Relaxed structures: Sc2NiAl4Si2

Films of Sc2NiAl4Si2 were cut with (001) or (101) faces. Each has the bulk's composition, and bare surfaces. Indices refer to the conventional cell of the ordered crystal (I4/mmm). The in-plane lattice was held at the bulk's, and all atoms relaxed.

Sc2NiAl4Si2 (I4/mmm), relaxed in PBEsol:
{"group": "I4/mmm", "cell": {"a": 3.971, "c": 18.54}, "sites": [["Al", "8g", 0, 0.5, 0.0716], ["Ni", "2a", 0, 0, 0], ["Sc", "4e", 0, 0, 0.1882], ["Si", "4e", 0, 0, 0.3328]]}

The (001) surface of Sc2NiAl4Si2 (I4/mmm), 9.3 Å film, relaxed in r2SCAN:
9
Lattice="3.992 0 0 0 3.992 0 0 0 19.9771" pbc="T T F"
Sc 1.996 1.996 6.651
Si 0 0 6.793
Al 1.996 0 8.67
Al 0 1.996 8.67
Ni 1.996 1.996 9.989
Al 1.996 0 11.308
Al 0 1.996 11.308
Si 0 0 13.184
Sc 1.996 1.996 13.326

The (001) surface of Sc2NiAl4Si2 (I4/mmm), 9.3 Å film, relaxed in PBEsol:
9
Lattice="3.9712 0 0 0 3.9712 0 0 0 19.9771" pbc="T T F"
Sc 1.986 1.986 6.654
Si 0 0 6.775
Al 1.986 0 8.664
Al 0 1.986 8.664
Ni 1.986 1.986 9.989
Al 1.986 0 11.313
Al 0 1.986 11.313
Si 0 0 13.202
Sc 1.986 1.986 13.323

The (101) surface of Sc2NiAl4Si2 (I4/mmm), 7.8 Å film, relaxed in r2SCAN:
18
Lattice="3.992 0 0 -1.996 9.5047 0 0 0 20.2101" pbc="T T F"
Al 0 0.988 6.558
Si 1.996 2.533 6.837
Sc 1.996 5.265 7.539
Al 0 7.406 7.575
Ni 1.996 8.676 8.116
Al 1.996 0.465 8.38
Sc 0 2.594 9.013
Si 0 5.282 9.449
Al 1.996 6.999 9.804
Al 0 0.004 10.406
Si 1.996 1.721 10.761
Sc 1.996 4.409 11.197
Al 0 6.538 11.83
Ni 1.996 7.831 12.094
Al 0 9.101 12.635
Sc 0 1.738 12.671
Si 0 4.47 13.374
Al 1.996 6.015 13.653

The (101) surface of Sc2NiAl4Si2 (I4/mmm), 7.8 Å film, relaxed in PBEsol:
18
Lattice="3.9712 0 0 -1.9856 9.4803 0 0 0 20.2101" pbc="T T F"
Al 0 0.977 6.554
Si 1.986 2.536 6.871
Sc 1.986 5.216 7.58
Al 0 7.364 7.593
Ni 1.986 8.643 8.115
Al 1.986 0.465 8.396
Sc 0 2.592 9.017
Si 0 5.252 9.456
Al 1.986 6.973 9.808
Al 0 0.012 10.402
Si 1.986 1.733 10.754
Sc 1.986 4.393 11.193
Al 0 6.52 11.814
Ni 1.986 7.823 12.095
Sc 0 1.769 12.63
Al 0 9.101 12.617
Si 0 4.45 13.339
Al 1.986 6.008 13.656
